Relaxed structures: Rb5H4Cl

Films of Rb5H4Cl with (001) faces were cut to different thicknesses. Each has the bulk's composition, and bare surfaces. Indices refer to the conventional cell of the ordered crystal (I4/mmm). The in-plane lattice was held at the bulk's, and all atoms relaxed.

Rb5H4Cl (I4/mmm), relaxed in PBE (VASP):
{"group": "I4/mmm", "cell": {"a": 10.608, "c": 6.215}, "sites": [["Cl", "2b", 0, 0, 0.5], ["H", "8i", 0, 0.3052, 0], ["Rb", "2a", 0, 0, 0], ["Rb", "8j", 0, 0.3095, 0.5]]}

The (001) surface of Rb5H4Cl (I4/mmm), 6.2 Å film, relaxed in PBE (VASP):
20
Lattice="10.6079 0 0 0 10.6079 0 0 0 16.1072" pbc="T T F"
Cl 0 0 6.222
Rb 5.304 5.304 6.509
Rb 3.306 0 6.562
Rb 7.302 0 6.562
Rb 0 3.306 6.562
Rb 0 7.302 6.562
H 5.304 2.078 6.714
H 2.078 5.304 6.714
H 8.53 5.304 6.714
H 5.304 8.53 6.714
H 3.226 0 9.393
H 7.382 0 9.393
H 0 3.226 9.393
H 0 7.382 9.393
Rb 5.304 1.998 9.545
Rb 1.998 5.304 9.545
Rb 8.61 5.304 9.545
Rb 5.304 8.61 9.545
Rb 0 0 9.598
Cl 5.304 5.304 9.885

The (001) surface of Rb5H4Cl (I4/mmm), 9.3 Å film, relaxed in PBE (VASP):
30
Lattice="10.6079 0 0 0 10.6079 0 0 0 19.2145" pbc="T T F"
Cl 0 0 6.269
Rb 5.304 5.304 6.373
Rb 3.308 0 6.656
Rb 7.3 0 6.656
H 5.304 2.035 6.705
Rb 0 3.308 6.656
H 2.035 5.304 6.705
H 8.573 5.304 6.705
Rb 0 7.3 6.656
H 5.304 8.573 6.705
Rb 0 0 9.607
H 3.163 0 9.607
H 7.445 0 9.607
Rb 5.304 2.065 9.607
H 0 3.163 9.607
Rb 2.065 5.304 9.607
Cl 5.304 5.304 9.607
Rb 8.543 5.304 9.607
H 0 7.445 9.607
Rb 5.304 8.543 9.607
H 5.304 2.035 12.509
H 2.035 5.304 12.509
H 8.573 5.304 12.509
H 5.304 8.573 12.509
Rb 3.308 0 12.558
Rb 7.3 0 12.558
Rb 0 3.308 12.558
Rb 0 7.3 12.558
Rb 5.304 5.304 12.841
Cl 0 0 12.946

The (001) surface of Rb5H4Cl (I4/mmm), 12.4 Å film, relaxed in PBE (VASP):
40
Lattice="10.6079 0 0 0 10.6079 0 0 0 22.3217" pbc="T T F"
Cl 0 0 6.219
Rb 5.304 5.304 6.397
Rb 3.316 0 6.676
Rb 7.292 0 6.676
Rb 0 3.316 6.676
Rb 0 7.292 6.676
H 5.304 2.037 6.757
H 2.037 5.304 6.757
H 8.571 5.304 6.757
H 5.304 8.571 6.757
Rb 0 0 9.524
H 3.195 0 9.606
H 7.413 0 9.606
H 0 3.195 9.606
Cl 5.304 5.304 9.604
H 0 7.413 9.606
Rb 5.304 2.051 9.668
Rb 2.051 5.304 9.668
Rb 8.557 5.304 9.668
Rb 5.304 8.557 9.668
Cl 0 0 12.718
Rb 3.253 0 12.654
Rb 7.355 0 12.654
H 5.304 2.109 12.715
Rb 0 3.253 12.654
H 2.109 5.304 12.715
H 8.499 5.304 12.715
Rb 0 7.355 12.654
H 5.304 8.499 12.715
Rb 5.304 5.304 12.798
H 3.267 0 15.565
H 7.341 0 15.565
Rb 5.304 1.988 15.646
H 0 3.267 15.565
Rb 1.988 5.304 15.646
Rb 8.62 5.304 15.646
H 0 7.341 15.565
Rb 5.304 8.62 15.646
Rb 0 0 15.925
Cl 5.304 5.304 16.103
